Relaxed crystal structures

Ba2YF7 (C2/c), relaxed in r2SCAN:
{"group": "C2/c", "cell": {"a": 13.616, "b": 6.728, "c": 8.101, "beta": 125.44}, "sites": [["Ba", "8f", 0.1786, 0.0062, 0.258], ["Y", "4e", 0, 0.5136, 0.25], ["F", "4e", 0, 0.8635, 0.25], ["F", "8f", 0.0824, 0.3619, 0.0748], ["F", "8f", 0.126, 0.2588, 0.4548], ["F", "8f", 0.1868, 0.3831, 0.8619]]}

Ba4Y3F17 (R-3), relaxed in r2SCAN:
{"group": "R-3", "cell": {"a": 11.038, "c": 20.327}, "sites": [["Ba", "6c", 0, 0, 0.2335], ["Ba", "18f", 0.5318, 0.8951, 0.0819], ["Y", "18f", 0.2446, 0.0534, 0.0844], ["F", "18f", 0.127, 0.1642, 0.117], ["F", "18f", 0.2061, 0.908, -0.0019], ["F", "18f", 0.6347, 0.5377, 0.05], ["F", "18f", 0.2923, 0.889, 0.1228], ["F", "18f", 0.7315, 0.1415, 0.131], ["F", "6c", 0, 0, 0.3611], ["F", "3a", 0, 0, 0], ["F", "3b", 0, 0, 0.5]]}

Ba7YF17 (F-43m), relaxed in r2SCAN:
{"group": "F-43m", "cell": {"a": 12.195}, "sites": [["Y", "4a", 0, 0, 0], ["Ba", "4b", 0.5, 0.5, 0.5], ["Ba", "24g", 0.0079, 0.25, 0.25], ["F", "16e", 0.1082, 0.1082, 0.1082], ["F", "16e", 0.8885, 0.8885, 0.8885], ["F", "16e", 0.3805, 0.3805, 0.3805], ["F", "16e", 0.6303, 0.6303, 0.6303], ["F", "4c", 0.25, 0.25, 0.25]]}

YF3 (Pm-3m), relaxed in r2SCAN:
{"group": "Pm-3m", "cell": {"a": 4.353}, "sites": [["Y", "1a", 0, 0, 0], ["F", "3d", 0.5, 0, 0]]}
